Relaxed structures from a DFT study of S on O's site in HfZrO4 (P21)

They can include metastable forms and reference structures, such as a clean host or a free molecule. Learned potentials proposed many of the starting structures, and made any amorphous part.

A periodic cell (Hf16O63SZr16, charge -1, net moment 1 μB), relaxed in DD-RSH-CAM:
96
Lattice="-0.0046 0 10.5321 10.0993 0 5.2652 -0.0023 10.1551 5.266" pbc="T T T"
S 2.034 0.455 2.14
Zr 1.089 2.707 2.51
O 2.811 3.312 3.389
O 0.166 6.36 3.833
O 0.102 1.373 3.869
O 5.413 1.298 3.964
O 0.139 3.871 4.087
O 2.854 5.82 4.542
O 7.956 0.683 4.558
O 2.943 0.743 4.693
Hf 3.862 2.525 5.117
Hf 1.207 0.027 5.424
Hf 1.184 5.114 5.455
O 2.12 8.244 5.864
O 2.202 3.31 6.005
O 7.219 3.271 5.972
O 9.883 1.334 6.421
O 4.867 6.322 6.441
O 4.872 1.282 6.524
O 4.883 3.806 6.715
O 2.153 0.74 7.212
O 7.249 0.747 7.195
O 2.179 5.825 7.195
O 7.228 5.806 7.154
Zr 1.172 2.551 7.725
Zr 6.233 7.578 7.718
Zr 1.239 7.714 7.683
Zr 6.217 2.537 7.763
Zr 8.963 0.036 8.031
Zr 3.857 0.001 8.054
Zr 3.843 5.067 8.071
Zr 8.888 5.123 8.073
Zr 4.181 10.053 8.207
O 2.841 3.268 8.635
O 7.894 3.315 8.617
O 2.99 8.195 8.618
O 7.935 8.314 8.573
O 0.132 1.275 9.054
O 5.192 1.259 9.119
O 5.221 6.284 9.094
O 0.192 6.384 9.086
O 0.156 3.819 9.332
O 0.193 8.932 9.3
O 5.2 3.775 9.36
O 5.393 8.761 9.4
O 2.808 0.745 9.81
O 7.879 0.78 9.799
O 7.874 5.83 9.815
O 2.869 5.765 9.856
Hf 3.835 2.51 10.392
Hf 8.896 2.552 10.372
Hf 3.878 7.571 10.373
Hf 8.899 7.612 10.353
Hf 1.157 5.089 10.681
Hf 6.207 5.06 10.701
Hf 6.252 10.151 10.752
O 2.207 8.37 11.227
O 2.16 3.29 11.274
O 7.226 3.301 11.257
O 7.25 8.338 11.272
O 4.915 1.275 11.734
O 9.917 1.292 11.713
O 4.88 6.337 11.74
O 9.92 6.367 11.73
O 9.842 8.899 11.853
O 4.838 3.807 11.967
O 9.924 3.83 11.961
O 4.885 8.889 11.971
O 7.218 0.74 12.447
O 2.16 5.811 12.446
O 7.236 5.814 12.445
Zr 6.204 2.555 12.992
Zr 1.178 7.622 12.968
Zr 6.251 7.62 13.003
Zr 3.841 5.08 13.339
Zr 8.924 5.111 13.323
O 7.886 3.3 13.872
O 2.86 8.355 13.855
O 7.922 8.391 13.875
O 5.212 6.35 14.363
O 0.144 8.857 14.502
O 5.184 3.822 14.593
O 5.223 8.889 14.579
O 7.893 5.849 15.068
Hf 8.87 2.537 15.601
Hf 3.869 7.606 15.617
Hf 8.938 7.642 15.596
Hf 1.058 10.135 15.784
Hf 6.231 10.142 15.941
Hf 6.218 5.061 15.95
O 7.3 8.394 16.51
O 9.92 6.389 16.977
O 9.861 3.88 17.205
O 4.93 8.833 17.162
O 9.95 8.913 17.175
Zr 8.871 10.131 18.541
